Relaxed structures from a DFT study of N on O's site next to interstitial H in Al2O3 (R-3c)

They can include metastable forms and reference structures, such as a clean host or a free molecule. Learned potentials proposed many of the starting structures, and made any amorphous part.

A periodic cell (Al76HNO113, charge +1, net moment 1 μB), relaxed in HSE06:
191
Lattice="4.7529 10.9763 -4.3267 7.1293 -9.6043 -4.3267 -11.8822 -1.372 -4.3267" pbc="T T T"
O -0.734 -1.491 -11.913
O 1.647 0.11 -11.914
O -0.924 1.37 -11.907
Al -0.005 -0.008 -11.104
Al -0.014 -2.764 -10.596
Al -2.387 1.376 -10.589
Al 2.371 1.388 -10.629
O 3.126 -2.9 -9.76
O 0.717 -1.272 -9.76
O -1.48 -0.019 -9.759
O 0.717 1.258 -9.756
O -1.653 -5.375 -9.731
O -3.841 -4.117 -9.738
O 0.925 -4.115 -9.732
O -1.657 -2.861 -9.743
O -4.04 -1.266 -9.74
O 5.456 -1.26 -9.729
O 3.252 -0.006 -9.729
O -4.025 1.259 -9.735
O 5.462 1.257 -9.732
O -1.645 2.848 -9.736
O 3.099 2.846 -9.732
O -3.826 4.114 -9.737
O 0.926 4.112 -9.731
O -1.643 5.371 -9.737
Al 2.376 -1.485 -8.996
Al -4.756 -5.488 -8.893
Al -0.005 -5.49 -8.893
Al -2.412 -1.398 -8.901
Al 7.121 -1.37 -8.898
Al -4.744 2.746 -8.89
Al 0.002 2.746 -8.894
Al 4.751 2.754 -8.89
Al -2.374 6.853 -8.903
Al -0.114 -0.03 -8.491
Al -4.757 -8.229 -8.417
Al -2.379 -4.123 -8.414
Al 2.373 -4.146 -8.415
Al -4.754 0.007 -8.41
Al 4.753 0.019 -8.412
Al 9.495 -0.004 -8.422
H 2.132 0.55 -8.386
Al -2.371 4.11 -8.418
Al 2.381 4.122 -8.412
Al -4.752 8.225 -8.422
O -0.924 -9.611 -7.572
O -3.104 -8.341 -7.578
O -5.48 -6.749 -7.571
O -0.728 -6.749 -7.569
O -3.299 -5.489 -7.57
O 1.453 -5.487 -7.566
O -5.481 -4.227 -7.573
O -0.726 -4.226 -7.574
O 4.015 -4.216 -7.574
O -3.109 -2.637 -7.575
O 1.647 -2.588 -7.593
O 6.379 -2.627 -7.579
O -5.672 -1.372 -7.57
O -0.933 -1.382 -7.586
O 8.573 -1.373 -7.576
O 3.759 -1.325 -7.58
O -3.103 -0.115 -7.576
O 6.39 -0.111 -7.573
N 1.642 0.077 -7.618
O -5.479 1.486 -7.567
O -0.721 1.469 -7.582
O 8.773 1.482 -7.578
O -3.292 2.741 -7.572
O 6.214 2.747 -7.57
O -5.478 4.001 -7.572
O -0.72 3.994 -7.572
O 4.029 4.009 -7.567
O 8.779 4.005 -7.574
O -7.861 5.599 -7.573
O -3.097 5.593 -7.581
O 1.652 5.601 -7.571
O -5.672 6.855 -7.572
O -0.918 6.857 -7.572
O -3.108 8.117 -7.568
O 4.032 1.499 -7.547
O 1.471 2.747 -7.547
Al -7.127 -6.86 -6.732
Al -2.375 -6.855 -6.73
Al 2.376 -6.864 -6.727
Al 4.748 -2.75 -6.721
Al -4.753 -2.747 -6.729
Al -0.004 -2.74 -6.737
Al 9.496 -2.743 -6.732
Al -7.124 1.382 -6.721
Al -2.379 1.369 -6.727
Al 7.131 1.368 -6.73
Al -4.748 5.473 -6.747
Al 0.009 5.484 -6.731
Al 4.752 5.499 -6.73
Al -2.371 9.6 -6.741
Al 2.446 1.483 -6.575
Al 7.119 -1.376 -6.255
Al -2.355 6.847 -6.271
Al 2.373 6.863 -6.251
Al 2.372 -9.604 -6.249
Al -4.749 -5.49 -6.249
Al 0 -5.484 -6.249
Al 4.75 -5.49 -6.249
Al -7.124 -1.371 -6.239
Al -2.381 -1.371 -6.25
Al 2.406 -1.378 -6.186
Al -9.508 2.748 -6.238
Al -4.751 2.737 -6.247
Al 0 2.749 -6.243
Al 4.795 2.768 -6.242
Al 7.132 6.856 -6.249
O 3.099 -8.121 -5.409
O 0.919 -6.856 -5.406
O 5.671 -6.86 -5.411
O -1.646 -5.599 -5.408
O 3.103 -5.599 -5.409
O 7.852 -5.598 -5.405
O -8.777 -4.007 -5.411
O -4.022 -4.005 -5.41
O 0.735 -3.988 -5.42
O 5.476 -4.003 -5.409
O -6.207 -2.747 -5.406
O -1.447 -2.737 -5.413
O 3.301 -2.75 -5.406
O -8.776 -1.488 -5.409
O -4.025 -1.485 -5.409
O 0.74 -1.452 -5.435
O 5.464 -1.48 -5.42
O -6.399 0.113 -5.399
O -1.643 0.113 -5.415
O 3.112 0.126 -5.369
O -8.583 1.374 -5.404
O -3.829 1.369 -5.407
O 0.937 1.4 -5.373
O 5.677 1.378 -5.4
O -6.4 2.633 -5.403
O -1.646 2.629 -5.411
O 3.146 2.664 -5.36
O -4.025 4.217 -5.407
O 0.734 4.229 -5.404
O 5.493 4.241 -5.405
O -1.453 5.481 -5.413
O 3.3 5.496 -5.406
O 0.721 6.751 -5.41
O 5.482 6.753 -5.411
O 3.099 8.345 -5.415
O 0.912 9.604 -5.411
Al 4.749 -8.234 -4.575
Al -2.374 -4.112 -4.569
Al 2.374 -4.124 -4.56
Al -9.507 -0.002 -4.588
Al -4.751 -0.001 -4.565
Al -0.001 0.012 -4.561
Al -2.374 4.111 -4.57
Al 4.748 8.232 -4.578
Al 4.768 0.005 -4.548
Al 2.378 4.14 -4.546
Al 2.379 -6.858 -4.086
Al -4.75 -2.746 -4.088
Al -0.001 -2.742 -4.087
Al 4.756 -2.746 -4.076
Al -7.128 1.372 -4.082
Al -2.379 1.372 -4.084
Al -0.007 5.491 -4.089
Al 4.756 5.49 -4.085
Al 2.38 1.375 -4.011
O -0.92 -4.112 -3.25
O 1.65 -2.851 -3.255
O -0.724 -1.258 -3.253
O 1.648 -5.373 -3.247
O 3.831 -4.116 -3.244
O -3.103 -2.855 -3.249
O -5.48 -1.264 -3.242
O 4.028 -1.261 -3.242
O -3.299 0 -3.247
O 1.454 -0.003 -3.232
O -5.483 1.258 -3.239
O -0.729 1.262 -3.245
O 4.033 1.264 -3.221
O -3.106 2.86 -3.246
O 1.65 2.865 -3.226
O -0.927 4.12 -3.246
O 3.833 4.128 -3.232
O 1.641 5.381 -3.242
Al -2.377 -1.372 -2.41
Al 2.379 -1.378 -2.401
Al -0.007 2.749 -2.401
Al -0.004 -0.002 -1.921
O 0.921 -1.375 -1.084
O -1.653 -0.114 -1.087
O 0.725 1.484 -1.084

A periodic cell (Al76HNO113), relaxed in HSE06:
191
Lattice="4.7529 10.9763 -4.3267 7.1293 -9.6043 -4.3267 -11.8822 -1.372 -4.3267" pbc="T T T"
O -0.725 -1.485 -11.902
O 1.649 0.11 -11.904
O -0.921 1.37 -11.901
Al 0.001 -0.001 -11.063
Al 0.003 -2.746 -10.579
Al -2.375 1.368 -10.58
Al 2.379 1.37 -10.581
O -1.648 -5.378 -9.733
O -3.831 -4.116 -9.734
O 0.92 -4.117 -9.733
O -1.647 -2.859 -9.738
O 3.106 -2.857 -9.733
O -4.026 -1.263 -9.738
O 0.732 -1.264 -9.738
O 5.482 -1.256 -9.735
O -1.455 -0.008 -9.744
O 3.299 -0.001 -9.737
O -4.024 1.257 -9.736
O 0.733 1.256 -9.746
O 5.48 1.262 -9.735
O -1.648 2.856 -9.746
O 3.105 2.854 -9.736
O -3.832 4.114 -9.738
O 0.923 4.111 -9.739
O -1.653 5.38 -9.743
Al -4.751 -5.487 -8.891
Al -0.002 -5.49 -8.891
Al -2.376 -1.379 -8.9
Al 2.381 -1.372 -8.893
Al 7.131 -1.366 -8.894
Al -4.753 2.74 -8.894
Al 0 2.735 -8.9
Al 4.752 2.744 -8.893
Al -2.377 6.862 -8.891
Al -4.752 -8.234 -8.414
Al -2.376 -4.121 -8.413
Al 2.365 -4.115 -8.411
Al -4.759 -0.005 -8.418
Al 0.007 -0.011 -8.425
Al 4.755 0.001 -8.415
Al 9.508 0 -8.417
Al -2.372 4.121 -8.447
Al 2.377 4.117 -8.415
Al -4.753 8.23 -8.413
O -0.922 -9.606 -7.573
O -3.104 -8.346 -7.576
O -5.481 -6.749 -7.573
O -0.73 -6.75 -7.571
O -3.298 -5.49 -7.571
O 1.45 -5.487 -7.566
O -5.481 -4.228 -7.569
O -0.729 -4.229 -7.57
O -3.106 -2.642 -7.571
O 1.648 -2.632 -7.57
O 6.404 -2.626 -7.565
O -5.677 -1.374 -7.572
O -0.921 -1.381 -7.579
O 3.834 -1.371 -7.571
O 8.587 -1.37 -7.572
O -3.11 -0.135 -7.583
O 1.653 -0.116 -7.575
O 6.402 -0.109 -7.573
O -5.482 1.481 -7.575
O -0.716 1.466 -7.604
O 4.028 1.483 -7.573
O 8.778 1.483 -7.574
O -3.288 2.731 -7.584
O 1.462 2.742 -7.573
O 6.207 2.745 -7.568
O -5.474 4.001 -7.567
O -0.719 4.017 -7.598
O 4.025 4.005 -7.57
O 8.776 4.003 -7.572
O -7.854 5.6 -7.57
O -3.099 5.592 -7.57
O 1.651 5.603 -7.573
O -5.671 6.858 -7.57
O -0.921 6.861 -7.57
O -3.104 8.118 -7.57
O 4.012 -4.213 -7.547
Al -7.13 -6.861 -6.742
Al -2.378 -6.863 -6.731
Al 2.366 -6.858 -6.718
Al -4.757 -2.747 -6.729
Al 0 -2.745 -6.73
Al 4.755 -2.733 -6.719
Al 9.509 -2.742 -6.729
Al -2.352 1.301 -6.747
Al -7.131 1.37 -6.73
Al 2.384 1.365 -6.732
Al 7.13 1.371 -6.732
Al -4.747 5.486 -6.725
Al 0.002 5.491 -6.728
Al 4.751 5.49 -6.727
Al -2.376 9.604 -6.73
Al 2.376 -9.599 -6.252
Al -2.38 -1.398 -6.251
Al 7.131 -1.373 -6.251
Al 0.043 2.751 -6.254
Al -4.752 -5.49 -6.249
Al -0.004 -5.486 -6.248
Al 4.746 -5.487 -6.205
Al -7.132 -1.373 -6.249
Al 2.374 -1.372 -6.248
Al -9.507 2.745 -6.249
Al -4.757 2.737 -6.244
Al 4.754 2.745 -6.249
H -2.183 3.197 -6.163
Al -2.373 6.862 -6.245
Al 2.379 6.866 -6.248
Al 7.128 6.861 -6.247
O 3.098 -8.119 -5.401
O 0.917 -6.857 -5.404
O 5.674 -6.861 -5.398
O -1.65 -5.601 -5.407
O 3.096 -5.594 -5.389
O 7.858 -5.6 -5.404
O -8.779 -4.005 -5.406
O -4.027 -4.008 -5.406
O 0.726 -4.003 -5.406
O 5.476 -3.998 -5.393
O -1.456 -2.753 -5.408
O -6.211 -2.745 -5.408
O 3.295 -2.738 -5.402
O -8.78 -1.484 -5.41
O -4.029 -1.492 -5.41
O 0.724 -1.483 -5.409
O 5.481 -1.481 -5.405
O -6.408 0.109 -5.408
O -1.655 0.085 -5.421
O 3.107 0.11 -5.409
O -8.587 1.371 -5.41
O -3.856 1.354 -5.417
O 0.932 1.365 -5.413
O 5.673 1.371 -5.409
O -6.405 2.631 -5.407
O 3.107 2.633 -5.408
N -1.658 2.693 -5.45
O -4.024 4.229 -5.392
O 0.751 4.248 -5.413
O 5.482 4.228 -5.406
O -1.452 5.51 -5.388
O 3.304 5.494 -5.407
O 5.483 6.75 -5.404
O 0.732 6.759 -5.407
O 3.106 8.349 -5.41
O 0.921 9.609 -5.411
Al 4.749 -8.234 -4.567
Al -2.378 -4.12 -4.563
Al 2.37 -4.109 -4.56
Al -9.509 -0.001 -4.571
Al -4.759 -0.007 -4.566
Al -0.011 0.005 -4.573
Al 4.751 0.001 -4.566
Al 2.386 4.122 -4.566
Al 4.753 8.234 -4.568
Al -2.374 4.169 -4.467
Al 2.372 -6.857 -4.079
Al -4.753 -2.746 -4.086
Al -0.003 -2.741 -4.086
Al 4.751 -2.742 -4.08
Al -7.132 1.371 -4.086
Al -2.406 1.408 -4.111
Al 2.374 1.374 -4.088
Al 0.011 5.498 -4.084
Al 4.758 5.49 -4.084
O -3.302 0.011 -3.251
O -0.741 1.278 -3.268
O 1.645 -5.374 -3.238
O -0.921 -4.113 -3.243
O 3.828 -4.113 -3.241
O -3.104 -2.852 -3.246
O 1.645 -2.853 -3.243
O -5.482 -1.261 -3.246
O -0.731 -1.255 -3.248
O 4.022 -1.259 -3.242
O 1.449 0.004 -3.246
O -5.487 1.263 -3.241
O 4.022 1.26 -3.246
O -3.117 2.871 -3.204
O 1.646 2.86 -3.248
O -0.918 4.148 -3.206
O 3.834 4.117 -3.245
O 1.655 5.381 -3.242
Al -2.381 -1.362 -2.41
Al 2.372 -1.369 -2.403
Al -0.004 2.749 -2.407
Al -0.004 0.003 -1.93
O 0.919 -1.371 -1.084
O -1.65 -0.107 -1.087
O 0.724 1.485 -1.089

A periodic cell (Al76HNO113, charge -2), relaxed in HSE06:
191
Lattice="4.7529 10.9763 -4.3267 7.1293 -9.6043 -4.3267 -11.8822 -1.372 -4.3267" pbc="T T T"
O -0.732 -1.483 -11.903
O 1.652 0.107 -11.914
O -0.92 1.367 -11.893
Al 0.015 -0.014 -11.029
Al 0.011 -2.74 -10.583
Al 2.38 1.347 -10.567
Al -2.36 1.368 -10.572
O 0.915 -4.133 -9.757
O 0.722 -1.278 -9.755
O 5.499 -1.263 -9.754
O 0.727 1.268 -9.751
O -1.649 -5.38 -9.735
O -3.825 -4.118 -9.736
O -1.648 -2.862 -9.741
O 3.097 -2.857 -9.73
O -4.011 -1.258 -9.741
O -1.454 0.003 -9.733
O 3.323 -0.008 -9.748
O -4.009 1.271 -9.732
O 5.492 1.261 -9.739
O 3.105 2.849 -9.735
O -1.647 2.861 -9.735
O -3.831 4.116 -9.736
O 0.918 4.113 -9.736
O -1.649 5.376 -9.737
Al -4.739 -5.494 -8.893
Al 0 -5.488 -8.895
Al -2.361 -1.367 -8.897
Al 7.127 -1.372 -8.893
Al -4.752 2.749 -8.895
Al 0.004 2.73 -8.889
Al 4.759 2.736 -8.892
Al -2.387 6.864 -8.9
Al 2.359 -1.357 -8.767
Al -4.755 8.233 -8.511
Al -4.749 -8.239 -8.406
Al -2.378 -4.114 -8.413
Al 2.38 -4.121 -8.416
Al -4.732 0.014 -8.414
Al 4.741 -0.01 -8.409
Al 9.509 0.002 -8.411
Al -2.373 4.118 -8.413
Al 2.378 4.11 -8.41
Al 0.057 -0.019 -8.346
O -0.916 -9.603 -7.572
O -3.1 -8.344 -7.571
O -5.478 -6.755 -7.566
O -0.73 -6.755 -7.571
O -3.291 -5.496 -7.572
O 1.453 -5.508 -7.581
O 4.044 -4.257 -7.59
O -5.466 -4.241 -7.573
O -0.735 -4.24 -7.576
O 1.637 -2.72 -7.568
O -3.122 -2.64 -7.578
O 6.416 -2.638 -7.571
O -0.965 -1.399 -7.586
O 3.908 -1.399 -7.586
O 8.589 -1.371 -7.573
O -5.636 -1.343 -7.564
O -3.102 -0.104 -7.569
O 6.412 -0.109 -7.575
O -5.475 1.493 -7.569
O -0.741 1.5 -7.571
O 4.063 1.516 -7.587
O 8.779 1.485 -7.572
O -3.297 2.747 -7.572
O 6.225 2.747 -7.571
O 1.451 2.766 -7.568
O -5.476 4.008 -7.574
O -0.732 4.011 -7.571
O 4.03 4.015 -7.578
O 8.785 4.003 -7.572
O -7.86 5.601 -7.574
O -3.105 5.596 -7.572
O 1.638 5.596 -7.573
O -5.672 6.859 -7.599
O -0.924 6.856 -7.573
O -3.107 8.117 -7.593
N 1.661 -0.163 -7.494
Al 0.011 -2.742 -6.753
Al 2.383 1.338 -6.779
Al -7.133 -6.858 -6.73
Al -2.377 -6.873 -6.725
Al 2.375 -6.864 -6.729
Al 4.743 -2.75 -6.749
Al -4.758 -2.743 -6.731
Al 9.512 -2.739 -6.728
Al -7.125 1.376 -6.725
Al -2.373 1.375 -6.73
Al 7.134 1.375 -6.729
Al -4.755 5.507 -6.731
Al -0.01 5.489 -6.728
Al 4.758 5.488 -6.732
Al -2.387 9.594 -6.728
Al 2.373 -9.609 -6.25
Al -4.755 -5.494 -6.252
Al -0.004 -5.493 -6.254
Al 4.755 -5.487 -6.252
Al -2.373 -1.385 -6.252
Al 7.132 -1.372 -6.252
Al -9.504 2.744 -6.251
Al -4.753 2.751 -6.254
Al 2.374 6.861 -6.252
Al -7.134 -1.374 -6.23
Al 0.01 2.739 -6.248
Al 4.746 2.742 -6.248
Al -2.395 6.868 -6.247
Al 7.122 6.869 -6.242
Al 2.335 -1.286 -6.038
O 3.355 -2.845 -5.466
O 3.108 -8.128 -5.408
O 0.92 -6.87 -5.415
O 5.67 -6.855 -5.402
O -1.655 -5.613 -5.409
O 3.103 -5.617 -5.411
O 7.864 -5.598 -5.405
O -8.766 -4.012 -5.431
O -4.037 -4.016 -5.406
O 0.712 -4.027 -5.406
O 5.516 -4.023 -5.414
O -1.511 -2.786 -5.41
O -6.189 -2.738 -5.392
O -8.778 -1.467 -5.424
O -4.021 -1.485 -5.404
O 0.549 -1.515 -5.422
O 5.503 -1.484 -5.4
O -6.396 0.115 -5.4
O -1.669 0.121 -5.406
O 3.227 0.267 -5.42
O -8.583 1.377 -5.402
O -3.841 1.377 -5.407
O 0.912 1.403 -5.366
O 5.709 1.392 -5.402
O -6.401 2.631 -5.409
O -1.654 2.639 -5.411
O 3.104 2.694 -5.41
O -4.025 4.223 -5.412
O 0.721 4.239 -5.406
O 5.481 4.225 -5.405
O -1.458 5.493 -5.41
O 3.294 5.498 -5.406
O 5.473 6.731 -5.396
O 0.729 6.75 -5.409
O 3.1 8.342 -5.408
O 0.923 9.604 -5.407
Al 4.757 -8.231 -4.561
Al -2.398 -4.135 -4.567
Al 2.368 -4.129 -4.572
Al -9.506 -0.008 -4.566
Al -4.752 -0.004 -4.566
Al -0.021 0.019 -4.556
Al -2.376 4.118 -4.569
Al 2.374 4.137 -4.567
Al 4.759 8.24 -4.575
Al 4.798 0.017 -4.547
H 2.364 -1.344 -4.353
Al 2.382 -6.87 -4.087
Al -0.043 -2.757 -4.104
Al 4.771 -2.756 -4.111
Al -4.76 -2.747 -4.084
Al -7.13 1.368 -4.084
Al -2.391 1.377 -4.087
Al 2.392 1.411 -4.111
Al 0 5.488 -4.086
Al 4.756 5.494 -4.086
O 3.833 -4.119 -3.251
O 1.655 -5.414 -3.242
O -0.944 -4.129 -3.243
O 1.569 -2.973 -3.202
O -3.117 -2.858 -3.236
O -5.483 -1.26 -3.245
O -0.743 -1.258 -3.234
O 4.17 -1.264 -3.193
O -3.305 -0.003 -3.244
O 1.386 0.139 -3.184
O -5.48 1.259 -3.245
O -0.774 1.277 -3.23
O 4.038 1.276 -3.226
O -3.111 2.851 -3.245
O 1.655 2.884 -3.236
O -0.913 4.109 -3.248
O 3.84 4.129 -3.235
O 1.651 5.389 -3.246
Al 2.372 -1.363 -2.711
Al -2.379 -1.371 -2.399
Al 0.001 2.739 -2.402
Al 0.004 0.005 -1.905
O 0.907 -1.378 -1.103
O -1.654 -0.109 -1.075
O 0.712 1.502 -1.06

A periodic cell (Al76HNO113, charge +1, net moment 1 μB), relaxed in DD-r2SCAN (32.2% exact exchange):
191
Lattice="4.7188 10.8976 -4.2966 7.0782 -9.5354 -4.2966 -11.797 -1.3622 -4.2966" pbc="T T T"
O -0.727 -1.479 -11.83
O 1.637 0.107 -11.828
O -0.917 1.36 -11.828
Al -0.003 -0.006 -11.032
Al -0.012 -2.744 -10.521
Al -2.372 1.367 -10.521
Al 2.356 1.373 -10.548
O -1.638 -5.339 -9.662
O -3.811 -4.089 -9.671
O 0.919 -4.087 -9.664
O 3.104 -2.879 -9.691
O -1.644 -2.841 -9.675
O -4.012 -1.259 -9.674
O 0.713 -1.259 -9.685
O 5.415 -1.252 -9.663
O -1.478 -0.024 -9.698
O 5.42 1.245 -9.664
O -3.995 1.25 -9.668
O 0.707 1.257 -9.696
O -1.635 2.826 -9.671
O 3.078 2.824 -9.662
O -3.798 4.085 -9.669
O 0.919 4.084 -9.664
O -1.629 5.333 -9.669
O 3.211 -0.003 -9.629
Al 2.366 -1.475 -8.922
Al -0.002 -5.453 -8.83
Al -4.721 -5.45 -8.832
Al -2.403 -1.395 -8.84
Al 7.068 -1.36 -8.835
Al -4.707 2.727 -8.827
Al -0.003 2.732 -8.838
Al 4.718 2.732 -8.827
Al -2.355 6.804 -8.839
Al -4.72 -8.17 -8.361
Al -2.359 -4.097 -8.356
Al 2.359 -4.117 -8.356
Al -4.719 0.007 -8.353
Al -0.138 -0.043 -8.447
Al 9.428 -0.005 -8.365
Al -2.354 4.081 -8.361
Al 2.366 4.095 -8.353
Al -4.716 8.165 -8.363
Al 4.708 0.013 -8.348
H 1.78 0.774 -8.25
O -0.915 -9.547 -7.513
O -3.079 -8.284 -7.526
O -5.44 -6.703 -7.52
O -0.721 -6.704 -7.515
O -3.273 -5.452 -7.518
O 1.445 -5.451 -7.514
O -5.44 -4.198 -7.52
O -0.719 -4.197 -7.521
O 3.99 -4.191 -7.522
O -3.088 -2.623 -7.524
O 1.639 -2.577 -7.544
O 6.338 -2.611 -7.527
O -5.627 -1.362 -7.516
O -0.93 -1.38 -7.536
O 8.514 -1.364 -7.523
O 3.749 -1.333 -7.52
O -3.079 -0.115 -7.526
O 6.342 -0.112 -7.521
N 1.599 0.07 -7.533
O -5.437 1.475 -7.514
O -0.709 1.451 -7.536
O 4.007 1.488 -7.491
O 8.71 1.47 -7.528
O -3.264 2.72 -7.52
O 1.47 2.732 -7.493
O 6.173 2.727 -7.517
O -5.436 3.973 -7.519
O -0.713 3.964 -7.522
O 4.004 3.981 -7.513
O 8.717 3.977 -7.523
O -7.803 5.558 -7.52
O -3.074 5.552 -7.528
O 1.641 5.561 -7.518
O -5.63 6.807 -7.517
O -0.91 6.807 -7.52
O -3.086 8.061 -7.512
Al -7.075 -6.811 -6.686
Al -2.357 -6.809 -6.682
Al 2.362 -6.816 -6.681
Al -4.719 -2.729 -6.681
Al 0.002 -2.723 -6.69
Al 4.715 -2.73 -6.679
Al 9.43 -2.724 -6.685
Al -7.07 1.372 -6.671
Al -2.357 1.358 -6.681
Al 7.08 1.354 -6.685
Al -4.712 5.433 -6.696
Al 0.01 5.444 -6.684
Al 4.72 5.461 -6.682
Al -2.35 9.528 -6.689
Al 2.456 1.481 -6.523
Al 2.355 -9.537 -6.205
Al -4.714 -5.451 -6.208
Al 4.718 -5.45 -6.208
Al 0.002 -5.448 -6.206
Al -7.071 -1.362 -6.195
Al -2.362 -1.364 -6.208
Al 2.396 -1.363 -6.157
Al 7.068 -1.37 -6.214
Al -9.436 2.726 -6.194
Al -4.714 2.717 -6.204
Al 0.007 2.729 -6.206
Al 4.771 2.752 -6.198
Al -2.338 6.796 -6.227
Al 2.358 6.813 -6.208
Al 7.082 6.807 -6.207
O 3.079 -8.065 -5.372
O 0.914 -6.81 -5.368
O 5.632 -6.812 -5.376
O -1.632 -5.56 -5.369
O 3.083 -5.56 -5.372
O 7.799 -5.559 -5.369
O -8.711 -3.979 -5.372
O -3.992 -3.978 -5.372
O 0.732 -3.963 -5.382
O 5.439 -3.976 -5.373
O -6.161 -2.727 -5.367
O -1.435 -2.719 -5.376
O 3.277 -2.729 -5.369
O -8.711 -1.476 -5.37
O -3.994 -1.475 -5.372
O 5.431 -1.471 -5.379
O 0.739 -1.444 -5.399
O -6.35 0.11 -5.359
O -1.626 0.109 -5.38
O -8.52 1.362 -5.364
O -3.798 1.357 -5.371
O 0.939 1.381 -5.353
O 5.639 1.368 -5.361
O -6.35 2.613 -5.364
O -1.627 2.608 -5.378
O -3.993 4.184 -5.37
O 0.733 4.196 -5.367
O 5.458 4.213 -5.366
O -1.44 5.439 -5.377
O 3.278 5.457 -5.368
O 0.718 6.703 -5.372
O 5.446 6.706 -5.373
O 3.079 8.284 -5.377
O 0.906 9.533 -5.373
O 3.1 0.127 -5.332
O 3.133 2.649 -5.318
Al -9.437 -0.003 -4.551
Al 4.716 -8.176 -4.546
Al -2.355 -4.083 -4.537
Al 2.361 -4.093 -4.53
Al -4.713 -0.002 -4.532
Al 0.004 0.008 -4.532
Al 4.739 0.003 -4.514
Al -2.354 4.079 -4.539
Al 2.364 4.112 -4.512
Al 4.716 8.173 -4.545
Al 2.363 -6.809 -4.06
Al -4.714 -2.727 -4.06
Al 0.002 -2.724 -4.061
Al 4.724 -2.727 -4.052
Al -7.075 1.359 -4.052
Al -2.358 1.36 -4.059
Al -0.004 5.45 -4.061
Al 4.725 5.451 -4.056
Al 2.371 1.362 -3.982
O 1.638 -5.335 -3.225
O -0.91 -4.083 -3.228
O 3.806 -4.087 -3.222
O -3.079 -2.834 -3.227
O 1.64 -2.83 -3.231
O -5.439 -1.257 -3.218
O -0.716 -1.25 -3.232
O 4.002 -1.253 -3.218
O -3.271 -0.001 -3.225
O 1.449 -0.004 -3.212
O -5.442 1.247 -3.215
O -0.718 1.253 -3.228
O 4.009 1.255 -3.196
O -3.081 2.835 -3.225
O 1.641 2.84 -3.207
O -0.916 4.088 -3.225
O 3.809 4.098 -3.207
O 1.632 5.341 -3.22
Al -2.358 -1.363 -2.393
Al 2.365 -1.369 -2.383
Al -0.005 2.728 -2.385
Al -0.001 -0.004 -1.91
O 0.916 -1.365 -1.076
O -1.639 -0.113 -1.082
O 0.722 1.47 -1.077
